Relaxed surfaces of Fe2Ga3 (P-3m1)

Miller indices refer to the conventional cell with roughly a = 4.2 Å, c = 4.9 Å. A slab's termination, or an adsorbate's site, needn't be the most stable one. Unless it was free, the lattice is the bulk crystal's, which may come from another functional.

A (11-20) slab (20 Fe and 30 Ga atoms), relaxed in r2SCAN:
50
Lattice="7.1833 0 0 0 9.8753 0 0 0 22.4345" pbc="T T F"
Ga 0 0 6.798
Ga 0 4.938 6.798
Ga 4.73 1.827 7.072
Ga 2.454 3.111 7.072
Ga 4.73 6.765 7.072
Ga 2.454 8.048 7.072
Fe 2.326 0.602 7.192
Fe 4.857 4.336 7.192
Fe 2.326 5.54 7.192
Fe 4.857 9.274 7.192
Fe 6.021 0.492 9.12
Ga 1.193 1.933 9.115
Ga 5.99 3.005 9.115
Fe 1.162 4.446 9.12
Fe 6.021 5.429 9.12
Ga 1.193 6.871 9.115
Ga 5.99 7.942 9.115
Fe 1.162 9.384 9.12
Ga 3.592 0 9.167
Ga 3.592 4.938 9.167
Ga 0 0 11.217
Fe 2.393 0.539 11.217
Ga 4.797 1.89 11.217
Ga 2.387 3.047 11.217
Fe 4.79 4.399 11.217
Ga 0 4.938 11.217
Fe 2.393 5.477 11.217
Ga 4.797 6.828 11.217
Ga 2.387 7.985 11.217
Fe 4.79 9.336 11.217
Ga 3.592 0 13.268
Fe 6.021 0.492 13.314
Ga 1.193 1.933 13.32
Ga 5.99 3.005 13.32
Fe 1.162 4.446 13.314
Ga 3.592 4.938 13.268
Fe 6.021 5.429 13.314
Ga 1.193 6.871 13.32
Ga 5.99 7.942 13.32
Fe 1.162 9.384 13.314
Fe 2.326 0.602 15.243
Fe 4.857 4.336 15.243
Fe 2.326 5.54 15.243
Fe 4.857 9.274 15.243
Ga 4.73 1.827 15.362
Ga 2.454 3.111 15.362
Ga 4.73 6.765 15.362
Ga 2.454 8.048 15.362
Ga 0 0 15.636
Ga 0 4.938 15.636

A (11-20) slab with H added as an adsorbate (20 Fe, 30 Ga and 1 H atoms, net moment 0.2 μB), relaxed in r2SCAN with the first 30 atoms held:
51
Lattice="7.1833 0 0 0 9.8753 0 0 0 22.4345" pbc="T T F"
Ga 0 0 5.548
Ga 0 4.938 5.548
Ga 4.73 1.827 5.822
Ga 2.454 3.111 5.822
Ga 4.73 6.765 5.822
Ga 2.454 8.048 5.822
Fe 2.326 0.602 5.942
Fe 4.857 4.336 5.942
Fe 2.326 5.54 5.942
Fe 4.857 9.274 5.942
Ga 3.592 0 7.917
Fe 6.021 0.492 7.87
Ga 1.193 1.933 7.865
Ga 5.99 3.005 7.865
Fe 1.162 4.446 7.87
Ga 3.592 4.938 7.917
Fe 6.021 5.429 7.87
Ga 1.193 6.871 7.865
Ga 5.99 7.942 7.865
Fe 1.162 9.384 7.87
Ga 0 0 9.967
Fe 2.393 0.539 9.967
Ga 4.797 1.89 9.967
Ga 2.387 3.047 9.967
Fe 4.79 4.399 9.967
Ga 0 4.938 9.967
Fe 2.393 5.477 9.967
Ga 4.797 6.828 9.967
Ga 2.387 7.985 9.967
Fe 4.79 9.336 9.967
Ga 3.587 4.84 12.006
Ga 5.98 7.957 11.997
Ga 3.598 9.823 12.039
Fe 6.011 0.487 12.064
Ga 1.212 1.937 12.063
Ga 6.005 3.012 12.076
Fe 1.161 4.456 12.054
Fe 6.008 5.448 12.072
Ga 1.175 6.874 12.078
Fe 1.145 9.387 12.085
Fe 2.36 0.617 14.01
Fe 4.859 4.352 14.007
Fe 2.348 5.543 13.971
Ga 2.468 8.071 14.05
Fe 4.896 9.262 14.033
Ga 4.747 1.84 14.104
Ga 2.456 3.108 14.124
Ga 4.728 6.78 14.106
Ga 7.181 0.194 14.378
Ga 0.022 4.829 14.373
H 5.65 8.11 14.966

A (11-20) slab with H added as an adsorbate (20 Fe, 30 Ga and 1 H atoms, net moment 0.1 μB), relaxed in r2SCAN with the first 30 atoms held:
51
Lattice="7.1833 0 0 0 9.8753 0 0 0 22.4345" pbc="T T F"
Ga 0 0 5.548
Ga 0 4.938 5.548
Ga 4.73 1.827 5.822
Ga 2.454 3.111 5.822
Ga 4.73 6.765 5.822
Ga 2.454 8.048 5.822
Fe 2.326 0.602 5.942
Fe 4.857 4.336 5.942
Fe 2.326 5.54 5.942
Fe 4.857 9.274 5.942
Ga 3.592 0 7.917
Fe 6.021 0.492 7.87
Ga 1.193 1.933 7.865
Ga 5.99 3.005 7.865
Fe 1.162 4.446 7.87
Ga 3.592 4.938 7.917
Fe 6.021 5.429 7.87
Ga 1.193 6.871 7.865
Ga 5.99 7.942 7.865
Fe 1.162 9.384 7.87
Ga 0 0 9.967
Fe 2.393 0.539 9.967
Ga 4.797 1.89 9.967
Ga 2.387 3.047 9.967
Fe 4.79 4.399 9.967
Ga 0 4.938 9.967
Fe 2.393 5.477 9.967
Ga 4.797 6.828 9.967
Ga 2.387 7.985 9.967
Fe 4.79 9.336 9.967
Ga 6.015 3.034 11.991
Fe 1.175 4.439 12.045
Ga 3.605 4.894 12.018
Ga 1.162 6.856 12.04
Ga 3.596 9.83 12.017
Fe 6.005 0.507 12.092
Ga 1.203 1.918 12.104
Fe 6.021 5.443 12.099
Ga 5.965 7.968 12.091
Fe 1.173 9.385 12.05
Fe 2.326 0.523 14.036
Fe 4.838 4.357 14.033
Fe 2.315 5.501 13.973
Ga 2.532 3.083 14.079
Ga 4.751 6.78 14.131
Ga 2.424 7.99 14.08
Fe 4.771 9.346 14.084
Ga 4.942 1.903 14.176
Ga 0.013 4.701 14.376
Ga 7.164 9.655 14.354
H 3.735 0.392 15.051

A (11-20) slab (20 Fe and 30 Ga atoms), relaxed in r2SCAN with the first 30 atoms held:
50
Lattice="7.1833 0 0 0 9.8753 0 0 0 22.4345" pbc="T T F"
Ga 0 0 5.548
Ga 0 4.938 5.548
Ga 4.73 1.827 5.822
Ga 2.454 3.111 5.822
Ga 4.73 6.765 5.822
Ga 2.454 8.048 5.822
Fe 2.326 0.602 5.942
Fe 4.857 4.336 5.942
Fe 2.326 5.54 5.942
Fe 4.857 9.274 5.942
Ga 3.592 0 7.917
Fe 6.021 0.492 7.87
Ga 1.193 1.933 7.865
Ga 5.99 3.005 7.865
Fe 1.162 4.446 7.87
Ga 3.592 4.938 7.917
Fe 6.021 5.429 7.87
Ga 1.193 6.871 7.865
Ga 5.99 7.942 7.865
Fe 1.162 9.384 7.87
Ga 0 0 9.967
Fe 2.393 0.539 9.967
Ga 4.797 1.89 9.967
Ga 2.387 3.047 9.967
Fe 4.79 4.399 9.967
Ga 0 4.938 9.967
Fe 2.393 5.477 9.967
Ga 4.797 6.828 9.967
Ga 2.387 7.985 9.967
Fe 4.79 9.336 9.967
Ga 3.596 0.028 12.019
Ga 3.598 4.906 12.019
Fe 6.024 0.495 12.056
Ga 1.2 1.935 12.073
Ga 5.997 3.007 12.068
Fe 1.169 4.449 12.056
Fe 6.024 5.429 12.074
Ga 1.2 6.872 12.072
Ga 5.997 7.944 12.069
Fe 1.17 9.391 12.07
Fe 2.356 0.608 14.014
Fe 4.852 4.336 14.015
Fe 2.328 5.533 13.98
Fe 4.876 9.284 13.983
Ga 4.75 1.841 14.116
Ga 2.441 3.097 14.13
Ga 4.722 6.755 14.097
Ga 2.473 8.062 14.101
Ga 0.011 0.12 14.375
Ga 0.01 4.832 14.382

A (11-20) slab with O added as an adsorbate (20 Fe, 30 Ga and 1 O atoms), relaxed in r2SCAN with the first 30 atoms held:
51
Lattice="7.1833 0 0 0 9.8753 0 0 0 22.4345" pbc="T T F"
Ga 0 0 5.548
Ga 0 4.938 5.548
Ga 4.73 1.827 5.822
Ga 2.454 3.111 5.822
Ga 4.73 6.765 5.822
Ga 2.454 8.048 5.822
Fe 2.326 0.602 5.942
Fe 4.857 4.336 5.942
Fe 2.326 5.54 5.942
Fe 4.857 9.274 5.942
Ga 3.592 0 7.917
Fe 6.021 0.492 7.87
Ga 1.193 1.933 7.865
Ga 5.99 3.005 7.865
Fe 1.162 4.446 7.87
Ga 3.592 4.938 7.917
Fe 6.021 5.429 7.87
Ga 1.193 6.871 7.865
Ga 5.99 7.942 7.865
Fe 1.162 9.384 7.87
Ga 0 0 9.967
Fe 2.393 0.539 9.967
Ga 4.797 1.89 9.967
Ga 2.387 3.047 9.967
Fe 4.79 4.399 9.967
Ga 0 4.938 9.967
Fe 2.393 5.477 9.967
Ga 4.797 6.828 9.967
Ga 2.387 7.985 9.967
Fe 4.79 9.336 9.967
Ga 3.603 0.037 11.997
Fe 1.177 4.454 12.039
Ga 3.605 4.923 12.021
Ga 5.95 7.945 12.024
Fe 1.188 9.389 12.038
Fe 6.064 0.492 12.106
Ga 1.187 1.92 12.079
Ga 5.985 3.01 12.059
Fe 6.028 5.442 12.096
Ga 1.158 6.881 12.09
Ga 2.537 3.078 14.024
Fe 4.811 4.343 14.039
Fe 2.297 5.472 13.999
Fe 4.735 9.293 13.98
Fe 2.394 0.542 14.077
Ga 2.518 7.951 14.137
Ga 4.84 1.839 14.16
Ga 4.842 6.778 14.184
Ga 0.001 4.583 14.364
Ga 6.991 9.391 14.428
O 1.463 9.226 15.248

A (11-20) slab with O added as an adsorbate (20 Fe, 30 Ga and 1 O atoms, net moment 0.7 μB), relaxed in r2SCAN with the first 30 atoms held:
51
Lattice="7.1833 0 0 0 9.8753 0 0 0 22.4345" pbc="T T F"
Ga 0 0 5.548
Ga 0 4.938 5.548
Ga 4.73 1.827 5.822
Ga 2.454 3.111 5.822
Ga 4.73 6.765 5.822
Ga 2.454 8.048 5.822
Fe 2.326 0.602 5.942
Fe 4.857 4.336 5.942
Fe 2.326 5.54 5.942
Fe 4.857 9.274 5.942
Ga 3.592 0 7.917
Fe 6.021 0.492 7.87
Ga 1.193 1.933 7.865
Ga 5.99 3.005 7.865
Fe 1.162 4.446 7.87
Ga 3.592 4.938 7.917
Fe 6.021 5.429 7.87
Ga 1.193 6.871 7.865
Ga 5.99 7.942 7.865
Fe 1.162 9.384 7.87
Ga 0 0 9.967
Fe 2.393 0.539 9.967
Ga 4.797 1.89 9.967
Ga 2.387 3.047 9.967
Fe 4.79 4.399 9.967
Ga 0 4.938 9.967
Fe 2.393 5.477 9.967
Ga 4.797 6.828 9.967
Ga 2.387 7.985 9.967
Fe 4.79 9.336 9.967
Ga 3.601 0.006 12.017
Ga 1.15 1.925 12.005
Fe 1.214 4.46 12.029
Ga 3.633 4.947 12.037
Ga 5.996 7.955 12.001
Fe 1.166 9.378 12.047
Fe 6.018 0.493 12.089
Ga 5.957 3.027 12.065
Ga 1.196 6.856 12.085
Fe 6.06 5.449 12.167
Fe 2.281 0.601 13.973
Ga 2.461 3.048 13.954
Ga 2.566 8.084 13.953
Fe 4.833 9.279 14.019
Ga 4.761 1.799 14.146
Fe 4.867 4.31 14.138
Fe 2.384 5.477 14.107
Ga 0.093 4.542 14.33
Ga 5.02 6.914 14.31
Ga 7.172 9.658 14.368
O 3.972 5.591 15.202

A (11-20) slab with O added as an adsorbate (20 Fe, 30 Ga and 1 O atoms, net moment 0.9 μB), relaxed in r2SCAN with the first 30 atoms held:
51
Lattice="7.1833 0 0 0 9.8753 0 0 0 22.4345" pbc="T T F"
Ga 0 0 5.548
Ga 0 4.938 5.548
Ga 4.73 1.827 5.822
Ga 2.454 3.111 5.822
Ga 4.73 6.765 5.822
Ga 2.454 8.048 5.822
Fe 2.326 0.602 5.942
Fe 4.857 4.336 5.942
Fe 2.326 5.54 5.942
Fe 4.857 9.274 5.942
Ga 3.592 0 7.917
Fe 6.021 0.492 7.87
Ga 1.193 1.933 7.865
Ga 5.99 3.005 7.865
Fe 1.162 4.446 7.87
Ga 3.592 4.938 7.917
Fe 6.021 5.429 7.87
Ga 1.193 6.871 7.865
Ga 5.99 7.942 7.865
Fe 1.162 9.384 7.87
Ga 0 0 9.967
Fe 2.393 0.539 9.967
Ga 4.797 1.89 9.967
Ga 2.387 3.047 9.967
Fe 4.79 4.399 9.967
Ga 0 4.938 9.967
Fe 2.393 5.477 9.967
Ga 4.797 6.828 9.967
Ga 2.387 7.985 9.967
Fe 4.79 9.336 9.967
Ga 5.962 7.974 11.934
Ga 3.643 0.059 12.026
Ga 6.022 3.037 12.031
Fe 1.19 4.46 12.039
Ga 3.623 4.842 12.013
Fe 1.202 9.374 12.022
Ga 1.219 1.934 12.06
Fe 6.039 5.475 12.112
Ga 1.199 6.87 12.083
Fe 6.094 0.497 12.224
Fe 2.339 0.56 14.016
Fe 4.856 4.363 14.045
Fe 2.381 5.511 13.982
Ga 2.584 7.99 14.049
Ga 4.834 1.918 14.128
Ga 2.515 3.096 14.09
Fe 4.752 9.359 14.13
Ga 4.968 6.747 14.264
Ga 0.172 9.262 14.346
Ga 0.059 4.589 14.369
O 5.959 8.218 15.102

A (11-20) slab (20 Fe and 30 Ga atoms), relaxed in r2SCAN with the first 30 atoms held:
50
Lattice="7.1833 0 0 0 9.8753 0 0 0 22.4345" pbc="T T F"
Ga 0 0 5.548
Ga 0 4.938 5.548
Ga 4.73 1.827 5.822
Ga 2.454 3.111 5.822
Ga 4.73 6.765 5.822
Ga 2.454 8.048 5.822
Fe 2.326 0.602 5.942
Fe 4.857 4.336 5.942
Fe 2.326 5.54 5.942
Fe 4.857 9.274 5.942
Ga 3.592 0 7.917
Fe 6.021 0.492 7.87
Ga 1.193 1.933 7.865
Ga 5.99 3.005 7.865
Fe 1.162 4.446 7.87
Ga 3.592 4.938 7.917
Fe 6.021 5.429 7.87
Ga 1.193 6.871 7.865
Ga 5.99 7.942 7.865
Fe 1.162 9.384 7.87
Ga 0 0 9.967
Fe 2.393 0.539 9.967
Ga 4.797 1.89 9.967
Ga 2.387 3.047 9.967
Fe 4.79 4.399 9.967
Ga 0 4.938 9.967
Fe 2.393 5.477 9.967
Ga 4.797 6.828 9.967
Ga 2.387 7.985 9.967
Fe 4.79 9.336 9.967
Fe 1.168 4.453 12.04
Ga 3.598 4.907 12.02
Fe 1.167 9.39 12.039
Ga 3.597 9.823 12.022
Fe 6.02 0.495 12.088
Ga 1.172 1.934 12.066
Ga 5.975 3.01 12.068
Fe 6.022 5.434 12.086
Ga 1.174 6.873 12.067
Ga 5.975 7.948 12.067
Fe 2.311 0.583 13.981
Fe 4.814 4.34 14.029
Fe 2.309 5.522 13.984
Fe 4.813 9.279 14.036
Ga 4.777 1.832 14.143
Ga 2.486 3.101 14.064
Ga 4.773 6.77 14.14
Ga 2.475 8.036 14.078
Ga 7.182 4.685 14.365
Ga 0 9.608 14.364

A (10-10) slab (12 Fe and 18 Ga atoms), relaxed in r2SCAN with the first 10 atoms held:
30
Lattice="4.1473 0 0 0 9.8753 0 0 0 23.7177" pbc="T T F"
Fe 0 0.515 10.662
Ga 0 3.033 10.662
Fe 0 5.453 10.662
Ga 0 7.97 10.662
Ga 2.074 1.905 11.859
Fe 2.074 4.423 11.859
Ga 2.074 6.843 11.859
Fe 2.074 9.36 11.859
Ga 0 0 13.056
Ga 0 4.938 13.056
Fe 2.074 0.66 7.225
Ga 2.074 3.177 7.156
Fe 2.074 5.598 7.225
Ga 2.074 8.115 7.156
Ga 0 1.954 8.036
Ga 0 6.891 8.036
Fe 0 4.474 8.221
Fe 0 9.412 8.221
Ga 2.074 4.817 9.507
Ga 2.074 9.755 9.507
Ga 2.074 3.083 14.187
Ga 2.074 8.021 14.187
Fe 2.074 0.586 14.303
Fe 2.074 5.524 14.303
Fe 0 4.464 15.429
Fe 0 9.401 15.429
Ga 0 1.952 15.498
Ga 0 6.89 15.498
Ga 2.074 4.44 16.656
Ga 2.074 9.377 16.656

A (01-11) slab (16 Fe and 24 Ga atoms), relaxed in r2SCAN:
40
Lattice="4.1473 0 0 0 12.2115 0 0 0 24.4849" pbc="T T F"
Ga 2.074 3.639 7.36
Ga 0 9.744 7.36
Ga 0 0.291 7.46
Fe 0 5.104 7.514
Ga 2.074 6.397 7.46
Fe 2.074 11.209 7.514
Fe 2.074 1.191 8.53
Fe 0 7.297 8.53
Ga 0 2.929 8.672
Ga 2.074 9.035 8.672
Ga 0 5.311 10.019
Ga 2.074 11.417 10.019
Fe 0 0.961 10.075
Fe 2.074 7.066 10.075
Ga 2.074 2.092 10.795
Ga 0 8.198 10.795
Fe 0 3.234 11.475
Fe 2.074 9.34 11.475
Ga 2.074 5.073 11.617
Ga 0 11.179 11.617
Ga 0 1.265 12.868
Ga 2.074 7.371 12.868
Fe 2.074 3.104 13.01
Fe 0 9.21 13.01
Ga 0 4.246 13.69
Ga 2.074 10.352 13.69
Fe 2.074 5.377 14.409
Fe 0 11.483 14.409
Ga 2.074 1.027 14.466
Ga 0 7.133 14.466
Ga 2.074 3.409 15.813
Ga 0 9.515 15.813
Fe 0 5.147 15.955
Fe 2.074 11.253 15.955
Fe 2.074 1.235 16.97
Ga 2.074 6.047 17.025
Fe 0 7.34 16.97
Ga 0 12.153 17.025
Ga 0 2.7 17.124
Ga 2.074 8.805 17.124

A (0001) slab (16 Fe and 24 Ga atoms), relaxed in r2SCAN:
40
Lattice="4.1473 0 0 0 7.1833 0 0 0 32.7633" pbc="T T F"
Ga 4.143 0.264 6.976
Ga 2.069 5.936 6.995
Ga 2.069 3.586 8.335
Fe 2.069 1.08 8.409
Fe 4.143 4.962 8.404
Fe 4.143 2.49 9.25
Ga 4.143 0.045 9.579
Fe 2.069 5.953 9.552
Ga 4.143 4.706 10.825
Ga 2.069 1.281 10.856
Ga 4.143 2.421 11.97
Ga 2.069 5.931 11.994
Fe 2.069 1.208 13.366
Fe 4.143 4.779 13.384
Ga 4.143 7.181 13.871
Ga 2.069 3.595 13.954
Fe 4.143 2.386 14.401
Fe 2.069 5.998 14.401
Ga 2.069 1.187 15.786
Ga 4.143 4.794 15.8
Ga 4.143 2.386 16.913
Ga 2.069 5.993 16.927
Fe 2.069 1.182 18.313
Fe 4.143 4.794 18.312
Ga 4.143 -0.001 18.843
Ga 2.069 3.585 18.759
Fe 4.143 2.401 19.329
Fe 2.069 5.972 19.348
Ga 2.069 1.25 20.719
Ga 4.143 4.76 20.743
Ga 4.143 2.475 21.888
Ga 2.069 5.9 21.858
Ga 4.143 7.137 23.135
Fe 2.069 1.229 23.162
Fe 4.143 4.691 23.463
Fe 4.143 2.22 24.31
Fe 2.07 6.102 24.304
Ga 2.07 3.596 24.378
Ga 2.069 1.246 25.719
Ga 4.143 6.918 25.738
